Relaxed structures from a DFT study of interstitial H near the interface of SiO2 on Si(001) (model 2)

They can include metastable forms and reference structures, such as a clean host or a free molecule. Learned potentials proposed many of the starting structures, and made any amorphous part.

A periodic cell (H13O168Si334, net moment 1 μB), relaxed in HSE06:
515
Lattice="12.1738 12.1738 0 -12.1738 12.1738 0 0.0833 -0.0539 29.9199" pbc="T T T"
H -0.077 8.16 0.071
H -0.081 20.333 0.073
Si -3.129 6.943 0.229
Si -3.131 19.115 0.231
Si -5.149 10.745 0.55
Si 7.025 10.74 0.552
Si 4.098 5.251 0.683
O -4.34 7.928 0.684
O 7.829 7.918 0.695
Si 4.095 17.415 0.678
Si -11.252 12.576 0.833
Si 0.924 12.575 0.838
O -3.585 5.573 0.954
O -3.576 17.738 0.95
Si -2.131 3.008 1.107
O 3.878 6.798 1.088
Si -1.033 7.747 1.112
Si -2.125 15.18 1.114
O 3.867 18.961 1.083
Si -1.035 19.92 1.113
Si -0.001 4.099 1.23
O -10.142 11.424 1.164
O 2.034 11.423 1.17
H -8.654 13.397 1.162
H 3.517 13.378 1.152
Si -7.268 13.928 1.242
Si 4.901 13.914 1.235
Si 0.008 16.27 1.242
Si -1.27 11.635 1.284
Si 10.903 11.636 1.284
O 2.978 9.097 1.908
O 2.969 21.265 1.897
Si -4.87 8.843 1.955
Si 7.305 8.841 1.962
Si -6.028 12.221 2.224
Si 6.146 12.218 2.226
Si 1.114 2.338 2.297
Si -3.449 4.587 2.252
Si 1.121 14.505 2.309
Si -3.446 16.761 2.256
Si 3.535 7.651 2.435
Si -7.441 15.931 2.379
Si 4.727 15.916 2.371
Si 3.53 19.821 2.427
Si -0.136 6.065 2.482
Si -1.188 9.647 2.486
Si -9.67 10.556 2.464
Si 2.506 10.56 2.474
Si -2.259 13.318 2.5
Si 9.914 13.321 2.496
Si -0.136 18.239 2.486
Si -1.189 21.821 2.486
Si -6.597 8.001 3.512
Si 5.58 8.005 3.526
Si -5.444 16.444 3.549
Si 6.724 16.428 3.534
Si -3.153 9.186 3.632
Si 9.023 9.186 3.636
Si -7.829 11.492 3.614
Si 4.351 11.492 3.626
Si -4.251 12.832 3.647
Si 7.924 12.831 3.648
Si 2.937 3.008 3.671
Si 1.784 6.676 3.716
Si 2.949 15.17 3.685
Si 1.784 18.846 3.716
Si -1.911 5.457 3.838
Si 0.629 10.217 3.843
Si -1.91 17.629 3.842
Si 0.629 22.39 3.84
Si -0.534 1.814 3.882
Si -0.534 13.984 3.887
Si -6.063 6.107 4.879
Si 6.123 6.124 4.906
Si -7.246 9.713 5.017
Si 4.932 9.715 5.032
Si -3.693 10.991 5.024
Si 8.484 10.992 5.028
Si -8.524 13.34 4.953
Si 3.674 13.334 4.982
Si -4.876 14.648 4.997
Si 7.302 14.648 4.999
Si 2.383 4.835 5.054
Si -2.548 7.35 5.053
Si 0.043 12.103 5.138
Si 2.381 17.002 5.054
Si -2.545 19.523 5.057
Si 0.038 24.278 5.131
Si -1.208 3.654 5.167
Si 1.213 8.427 5.181
Si -1.21 15.824 5.17
Si 1.214 20.598 5.178
Si 4.283 5.478 6.31
Si -6.725 14.013 6.319
Si 4.282 17.645 6.304
Si -4.343 6.675 6.38
Si -0.684 7.888 6.442
Si -9.077 9.091 6.407
Si 3.097 9.093 6.413
Si -5.483 10.357 6.402
Si 6.7 10.358 6.415
Si -1.846 11.534 6.405
Si 10.329 11.535 6.407
Si -10.29 12.736 6.413
Si 1.891 12.733 6.423
Si 5.483 13.999 6.355
Si -3.07 15.2 6.432
Si 9.107 15.204 6.432
Si -4.326 18.872 6.414
Si -0.681 20.056 6.439
Si 0.611 4.271 6.492
Si 0.611 16.437 6.493
Si 3.677 7.27 7.747
Si -4.929 8.496 7.728
Si -6.126 12.198 7.694
Si 6.095 12.185 7.743
Si -7.301 15.831 7.711
Si 4.881 15.832 7.715
Si 3.67 19.435 7.74
Si 1.248 2.397 7.768
Si -3.677 4.872 7.764
Si -0.036 6.092 7.822
Si 7.273 8.527 7.773
Si -1.241 9.733 7.788
Si -9.703 10.919 7.77
Si 2.482 10.92 7.782
Si -2.432 13.36 7.763
Si 9.737 13.364 7.763
Si 1.252 14.566 7.776
Si -3.679 17.04 7.768
Si -0.038 18.256 7.818
Si -1.244 21.898 7.782
Si -4.316 12.8 9.035
Si -0.59 1.778 9.114
Si 3.064 3.036 9.111
Si 1.832 6.714 9.122
Si -6.723 7.908 9.125
Si 5.46 7.915 9.134
Si -3.098 9.058 9.058
Si 9.103 9.114 9.125
Si 0.623 10.326 9.121
Si -7.894 11.569 9.112
Si 4.295 11.573 9.125
Si 7.923 12.755 9.111
Si -0.587 13.948 9.123
Si 3.073 15.21 9.117
Si -5.493 16.419 9.122
Si 6.688 16.42 9.123
Si 1.825 18.883 9.117
Si 0.612 22.504 9.109
Si -1.858 5.466 9.156
Si -1.86 17.628 9.154
Si -4.024 10.839 10.214
Si -1.222 3.603 10.456
Si 2.444 4.873 10.451
Si -6.077 6.096 10.468
Si 6.095 6.095 10.471
Si -2.449 7.323 10.496
Si 1.236 8.534 10.51
Si -7.363 9.736 10.476
Si 4.875 9.758 10.489
Si 8.528 10.943 10.487
Si 0.121 12.16 10.508
Si -8.512 13.375 10.483
Si 3.712 13.392 10.495
Si -4.89 14.561 10.463
Si 7.308 14.567 10.461
Si -1.222 15.77 10.459
Si 2.446 17.047 10.451
Si -2.459 19.482 10.486
Si 1.196 20.698 10.496
Si 0.02 24.306 10.503
H -2.682 11.115 11.152
Si 0.607 4.251 11.78
Si 4.274 5.479 11.809
Si -4.265 6.726 11.844
Si -5.573 10.337 11.845
Si 6.7 10.366 11.837
Si -3.047 15.12 11.796
Si 9.133 15.135 11.805
Si 0.609 16.422 11.78
Si 4.277 17.655 11.809
Si -4.268 18.893 11.847
Si -0.645 20.104 11.846
Si -0.619 7.943 11.851
Si 3.055 9.189 11.867
Si 10.366 11.499 11.861
Si -10.316 12.738 11.864
Si 1.924 12.757 11.884
Si -6.694 13.961 11.856
Si 5.519 13.972 11.868
Si 3 21.347 11.854
Si -1.476 11.59 12.103
Si 1.252 2.441 13.124
Si -3.663 4.822 13.079
Si -0.042 6.071 13.121
Si 3.698 7.334 13.132
Si 1.263 14.622 13.134
Si -3.663 16.983 13.074
Si -0.044 18.242 13.117
Si 3.694 19.512 13.124
Si -4.807 8.603 13.203
Si 7.356 8.597 13.208
Si 9.718 13.306 13.198
Si -7.265 15.828 13.161
Si 4.916 15.836 13.167
Si -9.746 10.943 13.334
Si -6.143 12.129 13.254
Si 6.047 12.124 13.26
Si -2.442 13.349 13.255
Si -1.19 21.893 13.312
Si -1.109 9.683 13.398
Si 2.453 10.944 13.353
Si -0.57 1.79 14.433
Si -1.893 5.421 14.449
Si 1.813 6.743 14.367
Si -1.892 17.587 14.445
Si 1.811 18.912 14.359
Si 3.086 3.035 14.479
Si -6.646 7.964 14.489
Si 5.527 7.955 14.5
Si -0.546 13.991 14.471
Si 3.095 15.219 14.488
Si -5.421 16.428 14.508
Si 6.755 16.437 14.517
Si -4.298 12.676 14.586
Si 7.885 12.686 14.587
Si -3.026 9.175 14.691
Si 9.14 9.163 14.689
Si -7.908 11.497 14.736
Si 0.66 10.335 14.815
Si 4.286 11.496 14.75
Si 0.604 22.521 14.752
Si 2.557 4.982 15.666
Si 2.552 17.162 15.674
Si -1.196 3.592 15.76
Si -5.805 6.207 15.789
Si -2.76 7.115 15.843
Si -4.767 14.605 15.835
Si 7.41 14.608 15.837
Si -1.182 15.792 15.79
Si -5.801 18.368 15.787
Si -2.76 19.278 15.838
Si -8.507 13.457 15.941
Si 3.674 13.461 15.946
Si 1.17 20.523 15.948
Si -0.017 0.146 16
Si 1.199 8.332 15.992
Si -0.003 12.325 16.02
Si -7.305 9.566 16.098
Si 4.875 9.559 16.112
Si -3.676 10.983 16.15
Si 8.496 10.979 16.145
O -4.293 6.663 16.404
O -4.289 18.819 16.404
Si 0.623 4.478 16.919
Si 4.25 6.02 16.997
Si 0.625 16.686 16.951
Si 4.241 18.213 16.996
Si -0.676 7.279 17.109
Si -0.679 19.473 17.098
Si 10.112 12.443 17.229
Si -2.059 12.451 17.23
Si -6.606 14.154 17.176
Si 5.571 14.161 17.179
Si -2.816 14.775 17.168
Si 9.358 14.769 17.169
Si 3.242 8.195 17.289
Si -10.377 13.095 17.327
Si 1.807 13.113 17.341
Si 3.219 20.391 17.266
Si -5.422 9.961 17.531
Si 6.756 9.963 17.538
O -0.054 5.838 17.56
O -0.033 18.055 17.598
O 5.332 15.52 18.039
O -6.847 15.5 18.053
H -10.008 11.97 18.221
H 2.18 11.996 18.242
O -6.161 13.014 18.233
O 6.002 13.024 18.244
Si 1.472 3.011 18.49
O -0.831 8.046 18.522
Si 1.48 15.203 18.504
O -0.85 20.298 18.476
O -3.046 3.36 18.628
O -3.052 15.53 18.63
Si 4.287 4.399 18.671
Si 4.293 16.587 18.668
O 3.023 8.482 18.896
O 3.002 20.674 18.874
O 2.907 3.611 19.001
Si -6.154 11.608 19.009
Si 6.025 11.613 19.014
O 2.918 15.796 19.008
O -2.215 10.157 19.134
O 9.902 10.173 19.188
Si -4.878 8.408 19.344
Si 7.292 8.402 19.347
O -3.328 7.864 19.42
Si -1.666 11.655 19.386
Si 10.494 11.662 19.393
O -3.332 20.026 19.41
O -5.904 7.143 19.495
O 6.262 7.138 19.5
Si -1.909 8.638 19.539
Si -1.925 20.822 19.533
O -7.638 11.372 19.622
O 4.545 11.363 19.632
O 0.499 2.958 19.783
O -0.1 11.707 19.847
O 0.521 15.139 19.806
O -0.111 23.867 19.849
O 4.891 4.939 20.068
O 4.905 17.119 20.064
O -5.108 11.7 20.246
O 7.075 11.711 20.246
Si -3.256 15.371 20.232
Si 8.912 15.388 20.23
Si 2.954 8.306 20.504
O -4.26 14.144 20.508
O 7.901 14.166 20.51
Si 2.946 20.487 20.483
Si 5.394 6.358 20.645
H -5.096 9.231 20.554
H 7.083 9.223 20.561
O -2.525 12.218 20.639
O 9.654 12.266 20.639
Si 5.398 18.542 20.639
O -9.844 12.191 20.794
O 2.34 12.184 20.804
O -1.842 2.897 20.925
O -1.833 15.047 20.915
O 1.454 20.06 20.934
O -3.913 4.503 20.97
O 4.085 7.249 21.007
O 1.456 7.893 20.951
O -1.18 8.659 20.969
Si -8.521 11.262 20.966
Si 3.664 11.256 20.976
Si -4.045 12.628 21.018
Si 8.127 12.651 21.019
O -3.904 16.658 20.977
O 4.085 19.435 20.98
O -1.182 20.81 20.953
Si -0.263 2.769 21.183
O -8.934 9.726 21.187
O 3.253 9.72 21.204
Si -11.42 12.111 21.165
Si 0.762 12.109 21.17
Si -0.256 14.936 21.195
Si 0.035 7.906 21.726
Si 0.037 20.072 21.715
O 0.185 1.327 21.75
O -0.458 6.376 21.822
O 0.196 13.496 21.762
O -0.45 18.54 21.821
O -5.847 5.998 21.921
O -5.844 18.154 21.918
O -7.635 11.701 22.233
O 4.551 11.697 22.24
O 0.123 3.858 22.292
O 0.633 10.985 22.292
O 0.109 16.022 22.313
Si -4.816 16.95 22.298
Si 7.353 16.963 22.295
O 0.635 23.168 22.296
H -4.227 12.495 22.464
H 7.946 12.515 22.465
O -5.577 15.583 22.742
O 6.589 15.597 22.739
Si -0.167 5.285 22.96
Si -0.168 17.457 22.969
O 0.126 8.636 23.177
O 0.129 20.81 23.162
O -3.918 5.213 23.577
Si 0.05 10.21 23.563
O -3.919 17.384 23.579
Si 0.051 22.38 23.558
O 1.146 5.78 23.735
O -7.189 13.734 23.737
O 4.984 13.739 23.734
O 1.147 17.95 23.741
O -1.461 10.739 23.808
O 10.712 10.732 23.805
Si -7.57 12.173 23.769
Si 4.609 12.177 23.774
O -1.361 5.294 24.029
O -1.364 17.478 24.037
Si -6.058 14.814 24.085
Si 6.115 14.821 24.08
O -9.016 11.919 24.442
O 3.161 11.924 24.445
Si -2.752 4.789 24.624
O -6.454 11.384 24.612
O 5.723 11.393 24.625
Si -2.753 16.965 24.628
O -2.622 3.179 24.757
O -3.965 10.628 24.79
O 8.209 10.624 24.788
O -4.842 14.043 24.838
O 7.335 14.045 24.825
O -2.622 15.354 24.758
O 0.977 10.502 24.861
O 0.976 22.666 24.86
O 3.226 5.225 25.031
O 5.601 6.35 24.96
O -5.848 8.871 24.971
O 6.32 8.873 24.967
Si -2.448 11.094 25.037
Si 9.725 11.09 25.034
O 3.227 17.394 25.037
O 5.599 18.526 24.962
O -6.707 15.914 25.059
O 5.47 15.915 25.063
Si 1.644 5.403 25.208
O -2.519 12.71 25.229
O 9.654 12.707 25.222
Si 1.644 17.573 25.214
Si -5.448 10.385 25.357
Si 6.727 10.383 25.359
Si 8.832 14.086 25.448
Si 4.737 5.093 25.496
Si -9.789 10.982 25.498
Si 2.387 10.988 25.5
Si -3.341 14.09 25.454
Si 4.738 17.267 25.5
O 0.971 3.981 25.634
O 0.971 16.15 25.637
Si -6.138 7.594 25.895
Si 6.034 7.595 25.891
O -8.872 9.714 25.901
O 3.303 9.717 25.9
O -2.992 5.465 26.079
O -2.993 17.64 26.083
O 1.266 6.621 26.209
O -1.866 10.19 26.241
O 10.307 10.187 26.239
O 1.266 18.79 26.216
O -9.275 14.62 26.573
O 2.896 14.621 26.596
O -4.817 7.233 26.748
O 7.355 7.237 26.745
O 0.44 1.563 26.847
Si 1.371 2.912 26.79
Si 1.365 15.084 26.798
O -7.337 7.902 26.93
O 4.833 7.899 26.926
O -10.045 11.76 26.886
O 2.132 11.762 26.89
O 0.438 13.733 26.851
O -5.519 10.547 26.985
O 6.66 10.536 26.988
O -3.404 14.386 27.038
O 8.761 14.378 27.032
O 4.735 5.143 27.111
O 4.739 17.318 27.115
H -8.561 14.815 27.186
H 3.611 14.826 27.204
Si -3.91 6.016 27.292
Si -8.453 8.995 27.296
Si 3.72 8.994 27.294
Si -3.914 18.194 27.292
O -0.164 8.506 27.51
O -0.161 20.68 27.513
Si 1.08 7.433 27.598
Si -1.052 9.878 27.587
Si 1.082 19.605 27.603
Si -1.052 22.051 27.587
Si -11.283 12.405 27.687
Si 0.894 12.404 27.692
O -4.879 16.978 27.776
O 7.299 16.973 27.777
O 2.414 8.296 27.935
O -0.172 11.207 27.872
O 2.417 20.468 27.938
O -0.175 23.384 27.867
O -6.756 15.082 28.099
O 5.416 15.079 28.099
O 1.15 3.697 28.167
O 1.126 15.87 28.172
Si -6.413 16.672 28.16
Si 5.764 16.669 28.162
O -7.756 10.039 28.332
O 4.419 10.034 28.332
O -6.691 12.458 28.289
O 5.485 12.452 28.282
Si -6.349 10.862 28.368
Si 5.827 10.856 28.368
O -3.042 6.58 28.542
O -2.889 12.328 28.531
O 9.283 12.325 28.529
O -3.048 18.76 28.543
Si -3.308 13.89 28.555
Si 8.862 13.886 28.551
O 0.905 6.283 28.742
O 0.908 18.457 28.749
O -2.174 9.79 28.776
O -2.173 21.962 28.775
Si -6.327 13.838 29.057
Si 5.846 13.831 29.053
O -10.912 12.905 29.184
O 1.264 12.904 29.189
Si 1.294 4.797 29.317
O -4.734 13.979 29.301
O 7.438 13.973 29.301
Si 1.292 16.968 29.32
O -2.328 2.651 29.42
O -2.323 14.825 29.427
Si -2.784 11.09 29.606
Si 9.39 11.088 29.606
O -6.708 17.294 29.61
O 5.469 17.289 29.613
O 2.854 4.741 29.795
O 2.857 16.902 29.781
